Relaxed surfaces of FeLiB2O5 (P-1)

Miller indices refer to the conventional cell with roughly a = 6.2 Å, b = 6.1 Å, c = 9.2 Å, alpha = 104.3°, beta = 90.5°, gamma = 92.2°. A slab's termination, or an adsorbate's site, needn't be the most stable one. Unless it was free, the lattice is the bulk crystal's, which may come from another functional.

A (01-1) slab with H added as an adsorbate (16 B, 8 Fe, 1 H, 8 Li and 40 O atoms, net moment 1 μB), relaxed in r2SCAN+U with the first 20 atoms held:
73
Lattice="6.1756 0 0 -0.0477 9.6594 0 0 0 24.5016" pbc="T T F"
O 2.331 0.734 5.838
O 5.184 0.841 5.878
Li 0.556 9.029 6.211
O 5.071 7.77 6.34
Fe 3.668 9.105 6.251
O 2.229 7.829 6.544
O 1.942 5.433 6.627
O 5.221 5.361 6.562
B 1.783 1.459 6.839
O 1.839 2.816 6.946
B 4.933 1.495 7.01
Fe 0.503 4.192 6.965
Li 3.499 4.166 6.97
B 4.92 6.605 7.031
B 1.869 6.682 7.129
O 5.178 2.772 7.423
O 1.154 0.662 7.833
O 4.204 0.62 7.912
O 4.427 6.741 8.355
O 1.312 6.802 8.463
O 3.718 4.536 9.047
O 0.462 4.593 8.961
B 0.684 0.747 9.145
B 3.73 0.669 9.223
B 0.666 5.892 9.329
B 3.799 5.886 9.272
Fe 5.147 3.26 9.476
O 0.42 1.948 9.737
Li 2.085 3.38 9.704
O 3.665 1.888 9.844
O 0.467 9.222 9.8
O 3.368 9.173 9.804
Fe 1.92 8.005 10.123
Li 5.004 8.101 10.245
O 3.266 6.503 10.359
O 0.347 6.455 10.516
O 5.057 3.461 11.473
O 2.147 3.365 11.628
Li 0.471 1.797 11.778
Fe 3.516 1.901 11.872
O 1.797 7.991 12.136
O 2.1 0.702 12.213
O 4.99 0.707 12.227
Li 3.349 6.495 12.256
O 5.033 7.977 12.289
Fe 0.314 6.648 12.519
B 1.629 3.999 12.713
B 4.755 4.022 12.662
B 1.783 9.194 12.804
O 1.74 5.349 12.924
B 4.815 9.184 12.878
O 4.986 5.32 13.027
O 4.093 3.128 13.53
O 0.973 3.168 13.633
O 1.457 9.19 14.144
O 4.425 9.275 14.235
O 0.317 7.117 14.551
B 3.584 3.246 14.89
B 0.46 3.326 14.951
Li 1.951 5.702 14.96
Fe 4.995 5.713 15.013
B 0.699 8.351 15.03
O 3.644 7.11 15.067
B 3.864 8.425 15.162
O 3.543 4.509 15.376
O 0.287 4.604 15.422
O 3.231 2.121 15.5
O 0.165 2.216 15.644
Fe 1.694 0.953 15.784
Li 4.846 1.075 15.76
O 0.512 8.923 16.209
O 3.499 9.148 16.313
H 3.164 8.58 17.014

A (01-1) slab with H added as an adsorbate (16 B, 8 Fe, 1 H, 8 Li and 40 O atoms, net moment 1 μB), relaxed in r2SCAN+U with the first 20 atoms held:
73
Lattice="6.1756 0 0 -0.0477 9.6594 0 0 0 24.5016" pbc="T T F"
O 2.331 0.734 5.838
O 5.184 0.841 5.878
Li 0.556 9.029 6.211
O 5.071 7.77 6.34
Fe 3.668 9.105 6.251
O 2.229 7.829 6.544
O 1.942 5.433 6.627
O 5.221 5.361 6.562
B 1.783 1.459 6.839
O 1.839 2.816 6.946
B 4.933 1.495 7.01
Fe 0.503 4.192 6.965
Li 3.499 4.166 6.97
B 4.92 6.605 7.031
B 1.869 6.682 7.129
O 5.178 2.772 7.423
O 1.154 0.662 7.833
O 4.204 0.62 7.912
O 4.427 6.741 8.355
O 1.312 6.802 8.463
O 0.46 4.592 8.961
B 0.681 0.744 9.142
O 3.714 4.545 9.056
B 3.718 0.674 9.218
B 0.671 5.89 9.328
B 3.799 5.894 9.285
Fe 5.138 3.263 9.47
O 0.408 1.947 9.728
Li 2.081 3.381 9.691
O 3.641 1.898 9.828
O 0.471 9.22 9.801
O 3.358 9.178 9.802
Fe 1.922 7.997 10.136
Li 5 8.108 10.232
O 3.276 6.514 10.376
O 0.365 6.45 10.518
O 5.034 3.426 11.471
O 2.122 3.382 11.617
Li 0.448 1.801 11.729
Fe 3.527 1.92 11.858
O 2.097 0.731 12.218
O 4.991 0.716 12.17
O 1.766 8.013 12.154
O 5.037 7.989 12.258
Li 3.374 6.575 12.365
Fe 0.272 6.633 12.513
B 1.617 4.014 12.696
B 4.753 4.039 12.651
B 1.723 9.228 12.778
B 4.795 9.198 12.839
O 1.718 5.346 12.962
O 5.01 5.32 12.98
O 4.076 3.158 13.536
O 0.927 3.158 13.608
O 1.263 9.27 14.1
O 4.378 9.306 14.168
O 0.274 7.116 14.584
O 3.38 7.206 14.819
B 0.595 3.168 14.938
B 3.577 3.284 14.894
Li 2.053 5.824 14.908
Fe 4.898 5.877 15.043
B 0.561 8.378 15.005
B 3.633 8.494 15.075
O 3.143 2.131 15.443
O 3.59 4.495 15.467
O 0.334 2.055 15.639
O 0.509 4.434 15.578
Li 4.849 0.868 15.725
Fe 1.816 0.747 15.759
O 0.363 9.004 16.166
O 3.214 9.222 16.156
H 0.419 4.276 16.524

A (01-1) slab with H added as an adsorbate (16 B, 8 Fe, 1 H, 8 Li and 40 O atoms, net moment 1 μB), relaxed in r2SCAN+U with the first 20 atoms held:
73
Lattice="6.1756 0 0 -0.0477 9.6594 0 0 0 24.5016" pbc="T T F"
O 2.331 0.734 5.838
O 5.184 0.841 5.878
Li 0.556 9.029 6.211
O 5.071 7.77 6.34
Fe 3.668 9.105 6.251
O 2.229 7.829 6.544
O 1.942 5.433 6.627
O 5.221 5.361 6.562
B 1.783 1.459 6.839
O 1.839 2.816 6.946
B 4.933 1.495 7.01
Fe 0.503 4.192 6.965
Li 3.499 4.166 6.97
B 4.92 6.605 7.031
B 1.869 6.682 7.129
O 5.178 2.772 7.423
O 1.154 0.662 7.833
O 4.204 0.62 7.912
O 4.427 6.741 8.355
O 1.312 6.802 8.463
O 0.464 4.592 8.964
B 0.68 0.745 9.143
O 3.726 4.54 9.065
B 3.72 0.669 9.216
B 0.669 5.893 9.329
B 3.799 5.893 9.283
Fe 5.148 3.261 9.476
O 0.414 1.947 9.736
Li 2.085 3.398 9.716
O 3.656 1.895 9.829
O 0.458 9.221 9.797
O 3.352 9.177 9.799
Fe 1.91 8 10.14
Li 4.993 8.097 10.228
O 3.261 6.509 10.366
O 0.355 6.457 10.514
O 5.051 3.402 11.507
O 2.163 3.388 11.64
Li 0.418 1.794 11.758
Fe 3.513 1.902 11.839
O 2.069 0.734 12.161
O 4.949 0.696 12.244
O 1.762 8.019 12.155
O 5 7.967 12.241
Li 3.357 6.521 12.322
Fe 0.255 6.633 12.522
B 1.643 4.003 12.736
B 4.755 4.038 12.667
B 1.707 9.245 12.755
O 1.709 5.353 12.945
B 4.732 9.148 12.863
O 4.971 5.32 12.991
O 4.089 3.152 13.579
O 1.061 3.145 13.686
O 1.238 9.331 14.07
O 4.271 9.195 14.18
O 0.332 7.167 14.517
B 3.59 3.101 14.875
Li 1.849 5.869 14.877
B 0.576 3.307 15.014
O 3.493 7.03 14.973
B 0.529 8.428 14.951
Fe 5.021 5.796 15.104
B 3.603 8.368 15.135
O 3.314 1.972 15.497
O 3.407 4.34 15.523
O 0.29 4.532 15.499
O 0.453 2.131 15.717
Fe 1.786 0.743 15.763
Li 4.931 0.753 15.768
O 0.253 9.051 16.102
O 3.088 9.089 16.168
H 3.137 4.175 16.435

A (01-1) slab with H added as an adsorbate (16 B, 8 Fe, 1 H, 8 Li and 40 O atoms, net moment 1 μB), relaxed in r2SCAN+U with the first 20 atoms held:
73
Lattice="6.1756 0 0 -0.0477 9.6594 0 0 0 24.5016" pbc="T T F"
O 2.331 0.734 5.838
O 5.184 0.841 5.878
Li 0.556 9.029 6.211
O 5.071 7.77 6.34
Fe 3.668 9.105 6.251
O 2.229 7.829 6.544
O 1.942 5.433 6.627
O 5.221 5.361 6.562
B 1.783 1.459 6.839
O 1.839 2.816 6.946
B 4.933 1.495 7.01
Fe 0.503 4.192 6.965
Li 3.499 4.166 6.97
B 4.92 6.605 7.031
B 1.869 6.682 7.129
O 5.178 2.772 7.423
O 1.154 0.662 7.833
O 4.204 0.62 7.912
O 4.427 6.741 8.355
O 1.312 6.802 8.463
O 3.716 4.539 9.048
O 0.459 4.594 8.961
B 0.68 0.745 9.143
B 3.724 0.671 9.219
B 0.663 5.894 9.327
B 3.797 5.888 9.274
Fe 5.143 3.259 9.475
O 0.412 1.945 9.736
Li 2.084 3.38 9.694
O 3.654 1.89 9.838
O 0.463 9.219 9.797
O 3.361 9.174 9.801
Fe 1.917 8.005 10.129
Li 4.998 8.103 10.241
O 3.264 6.506 10.361
O 0.34 6.458 10.512
O 5.053 3.445 11.472
O 2.149 3.377 11.612
Li 0.442 1.808 11.783
Fe 3.498 1.901 11.865
O 1.779 7.998 12.147
O 2.078 0.711 12.21
O 4.97 0.705 12.224
Li 3.338 6.513 12.27
O 5.011 7.975 12.295
Fe 0.295 6.642 12.51
B 1.623 4.003 12.697
B 4.743 4.011 12.658
B 1.712 9.212 12.794
O 1.725 5.352 12.916
B 4.794 9.184 12.876
O 4.971 5.312 13.013
O 4.085 3.12 13.529
O 0.969 3.163 13.609
O 1.271 9.238 14.102
O 4.395 9.282 14.237
O 0.294 7.086 14.538
B 3.561 3.247 14.891
B 0.456 3.303 14.929
Li 1.914 5.684 14.957
Fe 4.973 5.698 14.997
O 3.626 7.108 15.044
B 0.658 8.321 15.023
B 3.837 8.421 15.152
O 3.506 4.522 15.353
O 0.252 4.572 15.407
O 3.217 2.136 15.518
O 0.189 2.182 15.611
Li 4.824 1.11 15.705
Fe 1.68 0.884 15.804
O 0.574 8.819 16.247
O 3.44 9.129 16.307
H 3.087 8.526 16.97

A (01-1) slab with H added as an adsorbate (16 B, 8 Fe, 1 H, 8 Li and 40 O atoms, net moment 1 μB), relaxed in r2SCAN+U with the first 20 atoms held:
73
Lattice="6.1756 0 0 -0.0477 9.6594 0 0 0 24.5016" pbc="T T F"
O 2.331 0.734 5.838
O 5.184 0.841 5.878
Li 0.556 9.029 6.211
O 5.071 7.77 6.34
Fe 3.668 9.105 6.251
O 2.229 7.829 6.544
O 1.942 5.433 6.627
O 5.221 5.361 6.562
B 1.783 1.459 6.839
O 1.839 2.816 6.946
B 4.933 1.495 7.01
Fe 0.503 4.192 6.965
Li 3.499 4.166 6.97
B 4.92 6.605 7.031
B 1.869 6.682 7.129
O 5.178 2.772 7.423
O 1.154 0.662 7.833
O 4.204 0.62 7.912
O 4.427 6.741 8.355
O 1.312 6.802 8.463
O 0.453 4.596 8.967
B 0.687 0.752 9.148
O 3.724 4.537 9.065
B 3.725 0.656 9.222
B 0.65 5.907 9.326
B 3.804 5.892 9.282
Fe 5.147 3.267 9.474
O 0.421 1.962 9.738
Li 2.074 3.412 9.715
O 3.667 1.883 9.846
O 0.469 9.245 9.828
O 3.346 9.176 9.818
Fe 1.893 7.98 10.159
Li 5.005 8.061 10.304
O 3.278 6.503 10.371
O 0.346 6.494 10.49
O 5.026 3.402 11.533
Li 0.422 1.779 11.741
O 2.151 3.371 11.655
Fe 3.501 1.878 11.845
O 1.858 8.024 12.173
O 4.953 0.69 12.302
O 2.053 0.754 12.345
Li 3.343 6.507 12.278
O 4.963 7.952 12.364
Fe 0.305 6.61 12.57
B 4.713 3.97 12.717
B 1.668 4.01 12.752
B 1.764 9.194 12.824
B 4.769 9.149 12.92
O 1.801 5.324 13.038
O 4.911 5.251 13.107
O 4.078 3.053 13.607
O 1.013 3.14 13.678
O 1.369 9.171 14.202
O 4.382 9.25 14.315
B 3.547 3.215 14.918
B 0.476 3.31 14.949
O 0.277 7.097 14.859
Li 1.916 5.685 14.987
Fe 4.962 5.681 15.012
O 3.593 7.074 15.149
B 0.647 8.342 15.162
B 3.794 8.385 15.205
O 3.157 2.055 15.529
O 3.523 4.437 15.471
O 0.23 4.521 15.485
Fe 1.658 0.916 15.631
O 0.227 2.129 15.63
Li 4.828 1.013 15.697
O 0.54 9.077 16.3
O 3.348 9.132 16.341
H 2.993 8.542 17.016

A (01-1) slab with H added as an adsorbate (16 B, 8 Fe, 1 H, 8 Li and 40 O atoms, net moment 1 μB), relaxed in r2SCAN+U with the first 20 atoms held:
73
Lattice="6.1756 0 0 -0.0477 9.6594 0 0 0 24.5016" pbc="T T F"
O 2.331 0.734 5.838
O 5.184 0.841 5.878
Li 0.556 9.029 6.211
O 5.071 7.77 6.34
Fe 3.668 9.105 6.251
O 2.229 7.829 6.544
O 1.942 5.433 6.627
O 5.221 5.361 6.562
B 1.783 1.459 6.839
O 1.839 2.816 6.946
B 4.933 1.495 7.01
Fe 0.503 4.192 6.965
Li 3.499 4.166 6.97
B 4.92 6.605 7.031
B 1.869 6.682 7.129
O 5.178 2.772 7.423
O 1.154 0.662 7.833
O 4.204 0.62 7.912
O 4.427 6.741 8.355
O 1.312 6.802 8.463
O 0.462 4.592 8.959
B 0.684 0.746 9.144
O 3.717 4.542 9.057
B 3.719 0.673 9.219
B 0.668 5.891 9.319
B 3.794 5.892 9.278
Fe 5.144 3.256 9.473
O 0.42 1.945 9.736
Li 2.09 3.377 9.704
O 3.649 1.891 9.838
O 0.47 9.22 9.802
O 3.352 9.178 9.804
Fe 1.915 8.007 10.152
Li 4.996 8.113 10.239
O 3.259 6.512 10.365
O 0.348 6.457 10.505
O 5.084 3.433 11.459
O 2.168 3.365 11.624
Li 0.441 1.8 11.778
Fe 3.508 1.883 11.873
O 4.97 0.676 12.176
O 1.757 8.01 12.193
O 2.078 0.715 12.296
Li 3.347 6.521 12.29
O 5.022 7.953 12.271
Fe 0.281 6.612 12.476
B 4.763 4.003 12.638
B 1.637 3.988 12.71
B 1.683 9.215 12.849
O 1.707 5.345 12.902
B 4.776 9.163 12.856
O 4.963 5.311 12.981
O 4.134 3.109 13.522
O 1.018 3.15 13.64
O 1.178 9.249 14.162
O 4.364 9.267 14.184
O 0.296 7.049 14.565
B 3.65 3.266 14.891
Li 1.905 5.695 14.937
B 0.516 3.265 14.972
Fe 4.899 5.693 14.968
O 3.62 7.111 14.987
B 0.537 8.308 14.95
B 3.702 8.465 15.162
O 3.423 4.541 15.282
O 0.154 4.512 15.41
O 3.503 2.182 15.616
Li 4.968 1.003 15.715
O 0.426 2.12 15.678
Fe 1.992 0.945 15.817
O 0.229 8.849 16.193
O 3.205 9.138 16.201
H 6.132 8.23 16.875

A (01-1) slab with H added as an adsorbate (16 B, 8 Fe, 1 H, 8 Li and 40 O atoms, net moment 1 μB), relaxed in r2SCAN+U with the first 20 atoms held:
73
Lattice="6.1756 0 0 -0.0477 9.6594 0 0 0 24.5016" pbc="T T F"
O 2.331 0.734 5.838
O 5.184 0.841 5.878
Li 0.556 9.029 6.211
O 5.071 7.77 6.34
Fe 3.668 9.105 6.251
O 2.229 7.829 6.544
O 1.942 5.433 6.627
O 5.221 5.361 6.562
B 1.783 1.459 6.839
O 1.839 2.816 6.946
B 4.933 1.495 7.01
Fe 0.503 4.192 6.965
Li 3.499 4.166 6.97
B 4.92 6.605 7.031
B 1.869 6.682 7.129
O 5.178 2.772 7.423
O 1.154 0.662 7.833
O 4.204 0.62 7.912
O 4.427 6.741 8.355
O 1.312 6.802 8.463
O 3.718 4.537 9.048
O 0.462 4.593 8.961
B 0.682 0.747 9.144
B 3.726 0.67 9.221
B 0.665 5.892 9.328
B 3.797 5.886 9.273
Fe 5.146 3.259 9.475
O 0.418 1.948 9.737
Li 2.085 3.383 9.706
O 3.659 1.89 9.841
O 0.464 9.221 9.798
O 3.364 9.173 9.801
Fe 1.917 8.005 10.124
Li 5.001 8.096 10.233
O 3.263 6.503 10.359
O 0.344 6.455 10.514
O 5.057 3.452 11.472
O 2.146 3.372 11.632
Li 0.457 1.798 11.775
Fe 3.51 1.904 11.869
O 1.785 7.996 12.139
O 2.093 0.707 12.21
O 4.982 0.703 12.217
Li 3.344 6.504 12.263
O 5.016 7.971 12.278
Fe 0.304 6.649 12.515
B 1.625 4.004 12.717
B 4.756 4.014 12.662
B 1.758 9.202 12.8
O 1.731 5.356 12.926
B 4.784 9.178 12.86
O 4.983 5.314 13.023
O 4.102 3.118 13.531
O 0.97 3.175 13.638
O 1.398 9.21 14.132
O 4.353 9.268 14.205
O 0.28 7.13 14.547
B 3.599 3.231 14.895
B 0.461 3.339 14.958
Li 1.949 5.701 14.959
Fe 4.983 5.712 15.005
O 3.609 7.093 15.041
B 0.625 8.379 15.014
B 3.805 8.412 15.132
O 3.543 4.497 15.374
O 0.284 4.618 15.423
O 3.26 2.103 15.507
O 0.172 2.233 15.657
Fe 1.69 0.967 15.761
Li 4.888 1.026 15.769
O 0.392 8.975 16.173
O 3.415 9.127 16.282
H 3.111 8.546 16.984

A (01-1) slab (16 B, 8 Fe, 8 Li and 40 O atoms), relaxed in r2SCAN+U with the first 20 atoms held:
72
Lattice="6.1756 0 0 -0.0477 9.6594 0 0 0 24.5016" pbc="T T F"
O 2.331 0.734 5.838
O 5.184 0.841 5.878
Li 0.556 9.029 6.211
O 5.071 7.77 6.34
Fe 3.668 9.105 6.251
O 2.229 7.829 6.544
O 1.942 5.433 6.627
O 5.221 5.361 6.562
B 1.783 1.459 6.839
O 1.839 2.816 6.946
B 4.933 1.495 7.01
Fe 0.503 4.192 6.965
Li 3.499 4.166 6.97
B 4.92 6.605 7.031
B 1.869 6.682 7.129
O 5.178 2.772 7.423
O 1.154 0.662 7.833
O 4.204 0.62 7.912
O 4.427 6.741 8.355
O 1.312 6.802 8.463
O 0.463 4.592 8.96
B 0.682 0.745 9.144
O 3.72 4.539 9.052
B 3.723 0.672 9.219
B 0.668 5.891 9.328
B 3.797 5.889 9.276
Fe 5.148 3.26 9.473
O 0.419 1.947 9.736
Li 2.09 3.388 9.707
O 3.659 1.893 9.836
O 0.464 9.219 9.797
O 3.355 9.175 9.798
Fe 1.914 8.001 10.13
Li 4.998 8.101 10.229
O 3.26 6.505 10.361
O 0.351 6.452 10.515
O 5.073 3.451 11.474
O 2.163 3.394 11.628
Li 0.436 1.804 11.764
Fe 3.516 1.9 11.861
O 2.077 0.724 12.194
O 4.968 0.684 12.194
O 1.77 8.007 12.155
Li 3.338 6.513 12.283
O 5.012 7.956 12.255
Fe 0.28 6.641 12.517
B 1.627 4.011 12.713
B 4.758 4.012 12.662
B 1.708 9.228 12.772
B 4.75 9.158 12.848
O 1.706 5.361 12.938
O 4.963 5.311 13.029
O 4.113 3.102 13.527
O 0.993 3.159 13.632
O 1.229 9.279 14.081
O 4.282 9.241 14.161
O 0.25 7.129 14.571
B 3.557 3.221 14.861
B 0.505 3.295 14.958
Li 1.927 5.738 15.018
Fe 4.924 5.71 15.025
O 3.588 7.087 15.04
B 0.498 8.406 14.982
B 3.647 8.443 15.151
O 3.196 2.074 15.445
O 0.204 4.538 15.428
O 3.485 4.47 15.363
O 0.355 2.13 15.65
Fe 1.761 0.795 15.74
Li 4.873 0.878 15.779
O 0.249 9.062 16.115
O 3.101 9.168 16.153
